Relaxed structures from a DFT study of these cases:
- interstitial H in MoC (P-6m2)
- a neutral C vacancy in MoC (P-6m2)
- H trapped at a vacancy of C in MoC (P-6m2)
- a neutral Mo vacancy in MoC (P-6m2)
- H trapped at a vacancy of Mo in MoC (P-6m2)
- H migration by the interstitial mechanism in MoC (P-6m2)

They can include metastable forms, forms that only their symmetry keeps from distorting, and reference structures, such as a clean host or a free molecule. Many lattices were held, and may come from another functional. Learned potentials proposed many of the starting structures, and made any amorphous part.

A perfect crystal (MoC), loosely relaxed in PBEsol with the lattice free:
{"group": "P-6m2", "cell": {"a": 2.893, "c": 2.807}, "sites": [["C", "1d", "1/3", "2/3", 0.5], ["Mo", "1a", 0, 0, 0]]}

A perfect crystal (MoC), loosely relaxed in RPBE with the lattice free:
{"group": "P-6m2", "cell": {"a": 2.93, "c": 2.836}, "sites": [["C", "1f", "2/3", "1/3", 0.5], ["Mo", "1a", 0, 0, 0]]}

A perfect crystal (MoC), loosely relaxed in r2SCAN+rVV10 with the lattice free:
{"group": "P-6m2", "cell": {"a": 2.909, "c": 2.817}, "sites": [["C", "1d", "1/3", "2/3", 0.5], ["Mo", "1a", 0, 0, 0]]}

A perfect crystal (MoC), loosely relaxed in r2SCAN with the lattice free:
{"group": "P-6m2", "cell": {"a": 2.913, "c": 2.818}, "sites": [["C", "1d", "1/3", "2/3", 0.5], ["Mo", "1a", 0, 0, 0]]}

A supercell (64 C, 1 H and 64 Mo atoms), relaxed in r2SCAN:
129
Lattice="0 0 -11.2737 5.8265 -10.0918 0 -5.8265 -10.0918 0" pbc="T T T"
H -4.37 -9.252 -11.251
C -0.021 -18.489 -9.854
C -1.46 -15.978 -9.863
C 1.456 -15.972 -9.861
C -2.914 -13.459 -9.863
C -0.001 -13.457 -9.863
C 2.914 -13.457 -9.863
C -4.37 -10.958 -9.854
C -1.451 -10.937 -9.861
C 1.456 -10.932 -9.863
C 4.364 -10.937 -9.861
C -2.893 -8.398 -9.855
C 0.002 -8.408 -9.863
C 2.91 -8.408 -9.863
C -1.454 -5.886 -9.863
C 1.456 -5.887 -9.862
C 0 -3.368 -9.863
Mo -0.002 -15.138 -8.453
Mo -1.457 -12.618 -8.453
Mo 1.456 -12.616 -8.454
Mo -2.913 -10.093 -8.454
Mo 0.001 -10.092 -8.453
Mo 2.911 -10.092 -8.453
Mo -4.37 -7.57 -8.454
Mo -1.454 -7.568 -8.452
Mo 1.456 -7.57 -8.453
Mo 4.366 -7.568 -8.452
Mo -2.912 -5.046 -8.453
Mo 0 -5.048 -8.453
Mo 2.913 -5.048 -8.453
Mo -1.457 -2.527 -8.453
Mo 1.456 -2.529 -8.452
Mo -0.001 -0.001 -8.454
C 0 -18.502 -7.046
C -1.457 -15.978 -7.044
C 1.456 -15.978 -7.046
C -2.913 -13.456 -7.044
C 0 -13.456 -7.045
C 2.913 -13.456 -7.045
C -4.37 -10.932 -7.046
C -1.457 -10.933 -7.046
C 1.456 -10.933 -7.045
C 4.369 -10.933 -7.046
C -2.915 -8.41 -7.046
C 0 -8.41 -7.044
C 2.912 -8.41 -7.044
C -1.457 -5.886 -7.044
C 1.456 -5.887 -7.044
C -0.001 -3.364 -7.044
Mo 0 -15.139 -5.636
Mo -1.457 -12.616 -5.636
Mo 1.456 -12.616 -5.636
Mo -2.914 -10.093 -5.636
Mo -0.001 -10.094 -5.636
Mo 2.913 -10.093 -5.636
Mo -4.37 -7.57 -5.636
Mo -1.458 -7.571 -5.636
Mo 1.456 -7.57 -5.636
Mo 4.37 -7.571 -5.636
Mo -2.914 -5.048 -5.636
Mo 0 -5.048 -5.636
Mo 2.913 -5.048 -5.636
Mo -1.457 -2.524 -5.636
Mo 1.456 -2.524 -5.636
Mo 0 -0.002 -5.636
C 0.001 -18.502 -4.226
C -1.457 -15.978 -4.228
C 1.456 -15.978 -4.226
C -2.913 -13.456 -4.228
C 0 -13.456 -4.227
C 2.913 -13.456 -4.227
C -4.37 -10.932 -4.226
C -1.457 -10.933 -4.226
C 1.456 -10.933 -4.227
C 4.37 -10.933 -4.226
C -2.915 -8.41 -4.226
C 0 -8.41 -4.228
C 2.912 -8.41 -4.228
C -1.457 -5.886 -4.228
C 1.456 -5.887 -4.228
C -0.001 -3.364 -4.228
Mo -0.002 -15.138 -2.82
Mo -1.457 -12.618 -2.82
Mo 1.456 -12.616 -2.818
Mo -2.913 -10.093 -2.818
Mo 0.002 -10.092 -2.82
Mo 2.911 -10.092 -2.82
Mo -4.37 -7.57 -2.818
Mo -1.454 -7.568 -2.82
Mo 1.456 -7.57 -2.819
Mo 4.366 -7.568 -2.82
Mo -2.912 -5.046 -2.82
Mo 0 -5.048 -2.819
Mo 2.913 -5.048 -2.819
Mo -1.457 -2.527 -2.82
Mo 1.456 -2.528 -2.82
Mo 0 -0.001 -2.819
C -0.02 -18.49 -1.417
C -1.46 -15.978 -1.409
C 1.456 -15.972 -1.412
C -2.914 -13.459 -1.409
C -0.001 -13.457 -1.409
C 2.914 -13.457 -1.409
C -4.37 -10.957 -1.417
C -1.451 -10.938 -1.412
C 1.456 -10.932 -1.409
C 4.364 -10.937 -1.412
C -2.894 -8.398 -1.417
C 0.002 -8.408 -1.409
C 2.911 -8.408 -1.409
C -1.454 -5.886 -1.409
C 1.456 -5.887 -1.41
C 0 -3.367 -1.409
Mo 1.456 -17.609 0.001
Mo -0.003 -15.137 0.001
Mo -1.456 -12.62 0.001
Mo 1.456 -12.616 0.001
Mo -2.869 -10.119 0.001
Mo 0.003 -10.093 0.001
Mo 2.91 -10.093 0.001
Mo 5.781 -10.119 0.001
Mo -1.451 -7.567 0.001
Mo 1.456 -7.57 0.001
Mo 4.364 -7.567 0.001
Mo -2.911 -5.045 0.001
Mo 0 -5.048 0.001
Mo 2.913 -5.048 0.001
Mo -1.458 -2.528 0.001
Mo 1.456 -2.531 0.001

A supercell (64 C, 1 H and 64 Mo atoms), relaxed in r2SCAN:
129
Lattice="0 0 -11.2737 5.8265 -10.0918 0 -5.8265 -10.0918 0" pbc="T T T"
C -0.024 -18.487 -9.866
C -1.456 -15.982 -9.865
C 1.46 -15.971 -9.865
C -2.915 -13.459 -9.865
C -0.002 -13.455 -9.864
C 2.912 -13.456 -9.864
C -4.372 -10.948 -9.865
C -1.462 -10.931 -9.864
C 1.454 -10.932 -9.864
C 4.364 -10.941 -9.865
C -2.902 -8.401 -9.865
C 0.001 -8.409 -9.865
C 2.916 -8.41 -9.865
C -1.454 -5.886 -9.864
C 1.458 -5.888 -9.864
C 0 -3.368 -9.864
H -4.822 -8.994 -9.804
Mo -0.001 -15.137 -8.455
Mo -1.459 -12.616 -8.455
Mo 1.455 -12.616 -8.455
Mo -2.914 -10.093 -8.45
Mo -0.003 -10.092 -8.455
Mo 2.91 -10.094 -8.455
Mo -1.454 -7.568 -8.454
Mo 1.458 -7.571 -8.455
Mo -2.911 -5.044 -8.454
Mo 0.001 -5.048 -8.455
Mo 2.914 -5.049 -8.455
Mo -1.458 -2.529 -8.454
Mo 1.456 -2.528 -8.454
Mo 1.468 -17.633 -8.433
Mo 5.807 -10.118 -8.433
Mo 4.372 -7.572 -8.445
C 0.001 -18.503 -7.042
C -1.458 -15.979 -7.047
C 1.461 -15.972 -7.043
C -2.914 -13.458 -7.045
C -0.001 -13.456 -7.046
C 2.913 -13.456 -7.045
C -4.371 -10.939 -7.044
C -1.46 -10.932 -7.047
C 1.455 -10.932 -7.046
C 4.366 -10.941 -7.043
C -2.909 -8.407 -7.044
C 0.001 -8.409 -7.046
C 2.913 -8.409 -7.047
C -1.455 -5.886 -7.045
C 1.458 -5.888 -7.046
C 0 -3.367 -7.045
Mo -0.001 -15.139 -5.636
Mo -1.458 -12.616 -5.637
Mo 1.456 -12.616 -5.636
Mo -2.914 -10.093 -5.635
Mo -0.001 -10.093 -5.637
Mo 2.912 -10.093 -5.636
Mo -4.369 -7.569 -5.632
Mo -1.455 -7.57 -5.636
Mo 1.457 -7.57 -5.636
Mo 4.371 -7.571 -5.635
Mo -2.912 -5.046 -5.635
Mo 0.001 -5.048 -5.636
Mo 2.913 -5.048 -5.636
Mo -1.457 -2.527 -5.635
Mo 1.456 -2.527 -5.636
Mo -0.001 -0.004 -5.632
C 0 -18.502 -4.228
C -1.456 -15.979 -4.228
C 1.457 -15.977 -4.228
C -2.913 -13.457 -4.228
C -0.001 -13.456 -4.228
C 2.912 -13.456 -4.227
C -4.37 -10.934 -4.228
C -1.458 -10.932 -4.228
C 1.456 -10.932 -4.228
C 4.369 -10.934 -4.228
C -2.912 -8.41 -4.228
C 0.001 -8.41 -4.228
C 2.913 -8.411 -4.228
C -1.455 -5.887 -4.227
C 1.457 -5.887 -4.228
C 0 -3.365 -4.228
Mo -0.001 -15.139 -2.82
Mo -1.458 -12.616 -2.819
Mo 1.456 -12.616 -2.819
Mo -2.914 -10.093 -2.821
Mo -0.001 -10.093 -2.819
Mo 2.912 -10.093 -2.82
Mo -4.369 -7.569 -2.823
Mo -1.455 -7.57 -2.82
Mo 1.457 -7.57 -2.819
Mo 4.371 -7.571 -2.821
Mo -2.912 -5.046 -2.82
Mo 0.001 -5.048 -2.819
Mo 2.913 -5.048 -2.819
Mo -1.457 -2.527 -2.82
Mo 1.456 -2.526 -2.82
Mo -0.001 -0.003 -2.823
C 0.001 -18.502 -1.414
C -1.458 -15.979 -1.409
C 1.46 -15.973 -1.411
C -2.914 -13.458 -1.41
C -0.001 -13.456 -1.41
C 2.913 -13.456 -1.41
C -4.371 -10.938 -1.411
C -1.459 -10.932 -1.409
C 1.455 -10.932 -1.41
C 4.367 -10.94 -1.411
C -2.91 -8.407 -1.411
C 0.001 -8.409 -1.41
C 2.913 -8.409 -1.409
C -1.455 -5.886 -1.41
C 1.458 -5.888 -1.41
C 0 -3.367 -1.41
Mo 1.467 -17.637 -0.022
Mo -0.001 -15.137 -0.001
Mo -1.459 -12.616 0
Mo 1.455 -12.616 0
Mo -2.914 -10.093 -0.005
Mo -0.002 -10.092 0
Mo 2.911 -10.094 -0.001
Mo 5.809 -10.115 -0.022
Mo -1.454 -7.568 -0.002
Mo 1.458 -7.571 0
Mo 4.371 -7.571 -0.012
Mo -2.911 -5.045 -0.001
Mo 0.001 -5.048 0
Mo 2.914 -5.049 0
Mo -1.458 -2.529 -0.001
Mo 1.456 -2.528 -0.002

A supercell (64 C, 1 H and 64 Mo atoms), relaxed in r2SCAN:
129
Lattice="0 0 -11.2737 5.8265 -10.0918 0 -5.8265 -10.0918 0" pbc="T T T"
C -0.001 -18.504 -10.008
C -1.466 -15.972 -9.865
C 1.465 -15.971 -9.865
C -2.915 -13.458 -9.865
C -0.001 -13.458 -9.863
C 2.913 -13.457 -9.865
C -4.368 -10.946 -9.865
C -1.458 -10.933 -9.863
C 1.457 -10.933 -9.863
C 4.366 -10.946 -9.865
C -2.902 -8.408 -9.865
C -0.001 -8.41 -9.865
C 2.901 -8.407 -9.865
C -1.453 -5.885 -9.866
C 1.452 -5.885 -9.866
C -0.001 -3.369 -9.866
H 0 -18.502 -8.868
Mo -0.001 -15.14 -8.454
Mo -1.458 -12.617 -8.454
Mo 1.457 -12.617 -8.454
Mo -2.914 -10.094 -8.454
Mo -0.001 -10.093 -8.454
Mo 2.913 -10.094 -8.454
Mo -1.449 -7.569 -8.454
Mo 1.448 -7.569 -8.454
Mo -2.909 -5.041 -8.454
Mo -0.001 -5.048 -8.455
Mo 2.908 -5.041 -8.454
Mo -1.46 -2.533 -8.454
Mo 1.459 -2.533 -8.454
Mo -4.305 -7.533 -8.44
Mo 4.304 -7.533 -8.44
Mo -0.001 -0.077 -8.44
C -0.001 -18.502 -7.044
C -1.468 -15.971 -7.044
C 1.467 -15.971 -7.044
C -2.914 -13.457 -7.043
C -0.001 -13.458 -7.046
C 2.913 -13.457 -7.043
C -4.368 -10.948 -7.044
C -1.458 -10.933 -7.046
C 1.457 -10.933 -7.046
C 4.367 -10.948 -7.044
C -2.901 -8.406 -7.043
C -0.001 -8.41 -7.043
C 2.899 -8.406 -7.043
C -1.454 -5.886 -7.043
C 1.453 -5.886 -7.043
C -0.001 -3.368 -7.043
Mo -0.001 -15.139 -5.634
Mo -1.457 -12.617 -5.635
Mo 1.456 -12.617 -5.635
Mo -2.914 -10.094 -5.634
Mo -0.001 -10.094 -5.635
Mo 2.912 -10.094 -5.634
Mo -4.368 -7.569 -5.634
Mo -1.454 -7.569 -5.633
Mo 1.453 -7.569 -5.633
Mo 4.367 -7.569 -5.634
Mo -2.912 -5.046 -5.633
Mo -0.001 -5.048 -5.635
Mo 2.91 -5.046 -5.633
Mo -1.458 -2.528 -5.633
Mo 1.456 -2.528 -5.633
Mo -0.001 -0.005 -5.634
C -0.001 -18.502 -4.231
C -1.457 -15.978 -4.229
C 1.456 -15.978 -4.229
C -2.913 -13.456 -4.226
C -0.001 -13.457 -4.228
C 2.912 -13.455 -4.226
C -4.37 -10.934 -4.229
C -1.458 -10.933 -4.228
C 1.457 -10.933 -4.228
C 4.369 -10.934 -4.229
C -2.913 -8.411 -4.229
C -0.001 -8.411 -4.226
C 2.912 -8.411 -4.229
C -1.457 -5.887 -4.226
C 1.455 -5.887 -4.226
C -0.001 -3.365 -4.226
Mo -0.001 -15.139 -2.818
Mo -1.457 -12.617 -2.818
Mo 1.456 -12.617 -2.818
Mo -2.913 -10.094 -2.818
Mo -0.001 -10.094 -2.818
Mo 2.912 -10.094 -2.818
Mo -4.37 -7.571 -2.82
Mo -1.456 -7.571 -2.819
Mo 1.455 -7.571 -2.819
Mo 4.369 -7.57 -2.82
Mo -2.913 -5.047 -2.819
Mo -0.001 -5.048 -2.818
Mo 2.912 -5.047 -2.819
Mo -1.458 -2.526 -2.819
Mo 1.457 -2.526 -2.819
Mo -0.001 -0.003 -2.82
C -0.001 -18.502 -1.413
C -1.459 -15.974 -1.412
C 1.458 -15.974 -1.412
C -2.913 -13.456 -1.411
C -0.001 -13.457 -1.408
C 2.912 -13.456 -1.411
C -4.366 -10.938 -1.412
C -1.457 -10.934 -1.408
C 1.456 -10.934 -1.408
C 4.365 -10.937 -1.412
C -2.908 -8.412 -1.412
C -0.001 -8.411 -1.411
C 2.907 -8.412 -1.412
C -1.456 -5.887 -1.411
C 1.455 -5.887 -1.411
C -0.001 -3.365 -1.411
Mo -0.001 -15.138 0
Mo -1.457 -12.617 0
Mo 1.456 -12.617 0
Mo -2.912 -10.095 0
Mo -0.001 -10.094 0
Mo 2.911 -10.095 0
Mo -4.351 -7.56 -0.013
Mo -1.453 -7.57 -0.002
Mo 1.452 -7.57 -0.002
Mo 4.35 -7.56 -0.013
Mo -2.912 -5.045 -0.002
Mo -0.001 -5.048 -0.001
Mo 2.91 -5.044 -0.002
Mo -1.459 -2.529 -0.002
Mo 1.458 -2.529 -0.002
Mo -0.001 -0.024 -0.013

A supercell (63 C and 64 Mo atoms), relaxed in r2SCAN:
127
Lattice="0 0 -11.2737 5.8265 -10.0918 0 -5.8265 -10.0918 0" pbc="T T T"
Mo -4.365 -12.612 -11.244
Mo 4.365 -12.612 -11.244
Mo 0 -5.053 -11.244
C 0 -18.506 -9.864
C -1.46 -15.977 -9.864
C 1.46 -15.977 -9.864
C 0 -13.454 -9.865
C -2.912 -13.445 -9.868
C 2.911 -13.445 -9.868
C -4.36 -10.937 -9.869
C -1.457 -10.933 -9.865
C 1.456 -10.933 -9.865
C 4.359 -10.937 -9.869
C -2.912 -8.411 -9.866
C 0 -8.411 -9.865
C 2.912 -8.411 -9.866
C -1.448 -5.894 -9.868
C 1.447 -5.894 -9.868
C -0.001 -3.364 -9.881
Mo 0 -15.138 -8.456
Mo -1.455 -12.615 -8.456
Mo 1.455 -12.615 -8.456
Mo -2.912 -10.092 -8.456
Mo 0 -10.093 -8.456
Mo 2.911 -10.092 -8.456
Mo -4.369 -7.571 -8.456
Mo -1.457 -7.572 -8.456
Mo 1.456 -7.572 -8.456
Mo 4.369 -7.57 -8.456
Mo -2.911 -5.045 -8.452
Mo 0 -5.045 -8.452
Mo 2.91 -5.045 -8.452
Mo -1.456 -2.525 -8.452
Mo 1.455 -2.525 -8.452
Mo 0 -0.004 -8.452
C 0 -18.505 -7.046
C -1.46 -15.977 -7.046
C 1.459 -15.977 -7.046
C -2.913 -13.455 -7.046
C 0 -13.456 -7.046
C 2.913 -13.455 -7.046
C -4.369 -10.933 -7.046
C -1.456 -10.932 -7.046
C 1.455 -10.932 -7.046
C 4.369 -10.933 -7.046
C -2.913 -8.41 -7.046
C 0 -8.411 -7.046
C 2.913 -8.41 -7.046
C -1.456 -5.887 -7.046
C 1.456 -5.887 -7.046
C 0 -3.365 -7.046
Mo 0 -15.138 -5.636
Mo -1.455 -12.615 -5.636
Mo 1.455 -12.615 -5.636
Mo -2.912 -10.092 -5.636
Mo 0 -10.093 -5.636
Mo 2.911 -10.092 -5.636
Mo -4.369 -7.571 -5.636
Mo -1.457 -7.572 -5.636
Mo 1.456 -7.572 -5.636
Mo 4.369 -7.57 -5.636
Mo -2.911 -5.045 -5.64
Mo 0 -5.045 -5.64
Mo 2.91 -5.045 -5.641
Mo -1.455 -2.525 -5.64
Mo 1.455 -2.525 -5.64
Mo 0 -0.004 -5.64
C 0 -18.506 -4.228
C -1.46 -15.977 -4.228
C 1.46 -15.977 -4.228
C 0 -13.454 -4.227
C -2.912 -13.445 -4.224
C 2.911 -13.445 -4.224
C -4.36 -10.937 -4.223
C -1.457 -10.933 -4.227
C 1.456 -10.933 -4.227
C 4.359 -10.937 -4.223
C -2.912 -8.41 -4.226
C 0 -8.411 -4.227
C 2.912 -8.41 -4.226
C -1.448 -5.894 -4.223
C 1.448 -5.894 -4.223
C 0 -3.364 -4.211
Mo 0 -15.138 -2.818
Mo -4.365 -12.612 -2.848
Mo -1.458 -12.614 -2.817
Mo 1.457 -12.614 -2.817
Mo 4.364 -12.612 -2.848
Mo -2.912 -10.095 -2.817
Mo 0 -10.093 -2.816
Mo 2.912 -10.095 -2.817
Mo -4.37 -7.57 -2.818
Mo -1.455 -7.57 -2.817
Mo 1.455 -7.57 -2.817
Mo 4.369 -7.57 -2.818
Mo 0 -5.053 -2.848
Mo -2.904 -5.041 -2.818
Mo 2.904 -5.041 -2.818
Mo 0 -0.011 -2.818
C 0 -18.507 -1.409
C -1.462 -15.976 -1.409
C 1.461 -15.976 -1.409
C 0 -13.45 -1.409
C -2.946 -13.45 -1.409
C 2.946 -13.45 -1.409
C -4.382 -10.964 -1.409
C 4.381 -10.964 -1.409
C -1.458 -10.934 -1.409
C 1.457 -10.934 -1.409
C -2.906 -8.415 -1.409
C 0 -8.409 -1.409
C 2.905 -8.415 -1.409
C -1.435 -5.861 -1.409
C 1.435 -5.861 -1.409
Mo 0 -15.138 -0.001
Mo -1.458 -12.614 -0.001
Mo 1.457 -12.614 -0.001
Mo -2.912 -10.095 -0.002
Mo 0 -10.093 -0.002
Mo 2.912 -10.095 -0.002
Mo -4.37 -7.57 -0.001
Mo -1.455 -7.57 -0.002
Mo 1.455 -7.57 -0.002
Mo 4.369 -7.57 -0.001
Mo -2.904 -5.042 -0.001
Mo 2.904 -5.041 -0.001
Mo 0 -0.011 -0.001

A supercell (63 C, 1 H and 64 Mo atoms), relaxed in r2SCAN:
128
Lattice="0 0 -11.2737 5.8265 -10.0918 0 -5.8265 -10.0918 0" pbc="T T T"
Mo -4.361 -12.61 -11.238
Mo 4.361 -12.61 -11.238
Mo 0 -5.058 -11.238
C 0 -18.507 -9.865
C -1.461 -15.977 -9.864
C 1.461 -15.977 -9.865
C 0 -13.454 -9.866
C -2.91 -13.445 -9.867
C 2.909 -13.445 -9.867
C -4.358 -10.936 -9.868
C -1.456 -10.932 -9.864
C 1.455 -10.932 -9.864
C 4.358 -10.936 -9.868
C -2.912 -8.411 -9.866
C 0 -8.412 -9.865
C 2.912 -8.411 -9.866
C -1.449 -5.896 -9.867
C 1.448 -5.896 -9.867
C 0 -3.365 -9.873
Mo 0 -15.137 -8.456
Mo -1.455 -12.614 -8.456
Mo 1.454 -12.614 -8.456
Mo -2.911 -10.091 -8.456
Mo 0 -10.093 -8.455
Mo 2.911 -10.092 -8.456
Mo -4.369 -7.571 -8.457
Mo -1.457 -7.572 -8.456
Mo 1.456 -7.572 -8.456
Mo 4.368 -7.57 -8.457
Mo -2.911 -5.045 -8.451
Mo 0 -5.046 -8.45
Mo 2.91 -5.045 -8.451
Mo -1.456 -2.524 -8.451
Mo 1.455 -2.524 -8.451
Mo 0 -0.004 -8.451
C 0 -18.505 -7.046
C -1.46 -15.978 -7.046
C 1.459 -15.978 -7.046
C -2.913 -13.454 -7.046
C 0 -13.457 -7.046
C 2.912 -13.454 -7.046
C -4.368 -10.933 -7.046
C -1.456 -10.932 -7.046
C 1.455 -10.932 -7.046
C 4.368 -10.933 -7.046
C -2.914 -8.41 -7.046
C 0 -8.412 -7.046
C 2.913 -8.41 -7.046
C -1.456 -5.889 -7.046
C 1.456 -5.888 -7.046
C 0 -3.365 -7.046
Mo 0 -15.137 -5.636
Mo -1.455 -12.614 -5.636
Mo 1.454 -12.614 -5.636
Mo -2.911 -10.091 -5.636
Mo 0 -10.093 -5.637
Mo 2.911 -10.091 -5.636
Mo -4.369 -7.571 -5.636
Mo -1.457 -7.572 -5.636
Mo 1.456 -7.572 -5.636
Mo 4.368 -7.57 -5.636
Mo -2.911 -5.045 -5.641
Mo 0 -5.046 -5.642
Mo 2.91 -5.045 -5.641
Mo -1.456 -2.524 -5.641
Mo 1.456 -2.524 -5.642
Mo 0 -0.004 -5.641
C 0 -18.507 -4.228
C -1.461 -15.977 -4.228
C 1.461 -15.977 -4.228
C 0 -13.454 -4.226
C -2.91 -13.445 -4.225
C 2.909 -13.445 -4.225
C -4.358 -10.936 -4.225
C -1.456 -10.932 -4.228
C 1.455 -10.932 -4.228
C 4.358 -10.936 -4.225
C -2.912 -8.411 -4.226
C 0 -8.412 -4.228
C 2.912 -8.411 -4.226
C -1.449 -5.896 -4.225
C 1.448 -5.896 -4.225
C 0 -3.364 -4.22
Mo -4.361 -12.61 -2.854
Mo 4.361 -12.61 -2.854
Mo 0 -5.058 -2.854
Mo 0 -15.138 -2.818
Mo -1.457 -12.614 -2.817
Mo 1.456 -12.614 -2.817
Mo -2.912 -10.094 -2.817
Mo 0 -10.094 -2.817
Mo 2.911 -10.094 -2.817
Mo -4.369 -7.57 -2.818
Mo -1.456 -7.571 -2.817
Mo 1.455 -7.571 -2.817
Mo 4.369 -7.57 -2.818
Mo -2.902 -5.04 -2.818
Mo 2.901 -5.04 -2.818
Mo 0 -0.014 -2.818
C 0 -18.509 -1.409
C -1.463 -15.975 -1.409
C 1.463 -15.975 -1.409
C 0 -13.451 -1.409
C -2.94 -13.447 -1.409
C 2.939 -13.447 -1.409
C -4.376 -10.96 -1.409
C 4.375 -10.96 -1.409
C -1.457 -10.934 -1.409
C 1.456 -10.934 -1.409
C -2.906 -8.415 -1.409
C 0 -8.411 -1.409
C 2.905 -8.415 -1.409
C -1.436 -5.869 -1.409
C 1.435 -5.869 -1.409
H -0.003 -3.362 -1.41
Mo 0 -15.138 -0.001
Mo -1.457 -12.614 -0.001
Mo 1.456 -12.614 -0.001
Mo -2.912 -10.094 -0.002
Mo 0 -10.094 -0.002
Mo 2.911 -10.094 -0.002
Mo -4.369 -7.57 -0.001
Mo -1.456 -7.571 -0.001
Mo 1.455 -7.571 -0.001
Mo 4.369 -7.57 -0.001
Mo -2.902 -5.04 0
Mo 2.901 -5.04 0
Mo 0 -0.014 0

A supercell (64 C and 63 Mo atoms), relaxed in r2SCAN:
127
Lattice="0 0 -11.2737 5.8265 -10.0918 0 -5.8265 -10.0918 0" pbc="T T T"
C -1.463 -15.983 -9.872
C 1.461 -15.983 -9.872
C -2.921 -13.459 -9.872
C -0.001 -13.457 -9.866
C 2.919 -13.459 -9.872
C -1.458 -10.927 -9.873
C 1.455 -10.927 -9.872
C -2.912 -8.408 -9.874
C -0.001 -8.411 -9.862
C 2.91 -8.408 -9.874
C -1.46 -5.885 -9.863
C 1.458 -5.885 -9.863
C -0.001 -3.364 -9.874
C -0.001 -18.396 -9.814
C -4.277 -10.987 -9.813
C 4.275 -10.988 -9.814
Mo -0.001 -0.002 -8.553
Mo -1.456 -17.655 -8.46
Mo 1.454 -17.655 -8.46
Mo -0.001 -15.135 -8.458
Mo -4.363 -12.618 -8.459
Mo -1.454 -12.618 -8.457
Mo 1.452 -12.618 -8.457
Mo 4.361 -12.618 -8.459
Mo -2.909 -10.099 -8.459
Mo -0.001 -10.091 -8.458
Mo 2.907 -10.099 -8.459
Mo -1.454 -7.568 -8.456
Mo 1.452 -7.568 -8.456
Mo -0.001 -5.052 -8.457
Mo -2.913 -5.048 -8.458
Mo 2.911 -5.048 -8.458
C -0.001 -18.517 -7.064
C -4.383 -10.927 -7.065
C 4.381 -10.926 -7.065
C -1.456 -15.978 -7.046
C 1.454 -15.978 -7.046
C -2.913 -13.455 -7.045
C -0.001 -13.455 -7.049
C 2.912 -13.455 -7.045
C -1.458 -10.934 -7.045
C 1.456 -10.934 -7.045
C -2.916 -8.41 -7.032
C -0.001 -8.41 -7.048
C 2.914 -8.41 -7.032
C -1.458 -5.888 -7.048
C 1.456 -5.888 -7.048
C -0.001 -3.365 -7.032
Mo -0.001 -15.138 -5.637
Mo 2.911 -15.139 -5.637
Mo -1.458 -12.616 -5.637
Mo 1.456 -12.616 -5.637
Mo -2.922 -10.091 -5.637
Mo -0.001 -10.093 -5.637
Mo 2.92 -10.091 -5.637
Mo -4.373 -7.577 -5.637
Mo -1.459 -7.571 -5.637
Mo 1.457 -7.571 -5.637
Mo 4.371 -7.577 -5.638
Mo -0.001 -5.046 -5.637
Mo 2.914 -5.047 -5.637
Mo -1.452 -2.519 -5.637
Mo 1.451 -2.519 -5.637
Mo -0.001 -0.001 -5.637
C -0.001 -18.517 -4.21
C -1.456 -15.978 -4.229
C 1.454 -15.978 -4.229
C -2.913 -13.455 -4.23
C -0.001 -13.455 -4.226
C 2.912 -13.455 -4.23
C -4.383 -10.926 -4.21
C -1.458 -10.934 -4.23
C 1.456 -10.934 -4.23
C 4.381 -10.926 -4.21
C -2.916 -8.41 -4.243
C -0.001 -8.41 -4.227
C 2.914 -8.41 -4.243
C -1.458 -5.888 -4.227
C 1.456 -5.888 -4.227
C -0.001 -3.365 -4.243
Mo -1.456 -17.655 -2.815
Mo 1.454 -17.655 -2.815
Mo -0.001 -15.135 -2.817
Mo -4.363 -12.618 -2.816
Mo -1.454 -12.618 -2.817
Mo 1.452 -12.617 -2.817
Mo 4.361 -12.618 -2.816
Mo -2.909 -10.099 -2.816
Mo -0.001 -10.091 -2.816
Mo 2.907 -10.099 -2.815
Mo -1.454 -7.568 -2.819
Mo 1.452 -7.568 -2.819
Mo -0.001 -5.052 -2.818
Mo -2.913 -5.048 -2.817
Mo 2.911 -5.048 -2.817
Mo -0.001 -0.002 -2.721
C -0.001 -18.396 -1.461
C -4.277 -10.987 -1.461
C 4.276 -10.987 -1.461
C -1.463 -15.983 -1.403
C 1.462 -15.983 -1.403
C -2.921 -13.459 -1.403
C -0.001 -13.457 -1.409
C 2.919 -13.459 -1.403
C -1.457 -10.927 -1.402
C 1.456 -10.927 -1.402
C -2.912 -8.408 -1.401
C -0.001 -8.411 -1.412
C 2.911 -8.408 -1.4
C -1.46 -5.885 -1.411
C 1.458 -5.885 -1.411
C -0.001 -3.364 -1.401
Mo -1.428 -17.674 0
Mo 1.426 -17.674 0
Mo -0.001 -15.138 0
Mo -4.366 -12.583 -0.001
Mo -1.457 -12.616 0
Mo 1.455 -12.616 0
Mo 4.364 -12.583 0
Mo -2.938 -10.112 0
Mo -0.001 -10.096 0
Mo 2.937 -10.112 0
Mo -1.456 -7.57 0
Mo 1.454 -7.57 0
Mo -0.001 -5.05 0
Mo -2.915 -5.046 0
Mo 2.913 -5.046 0
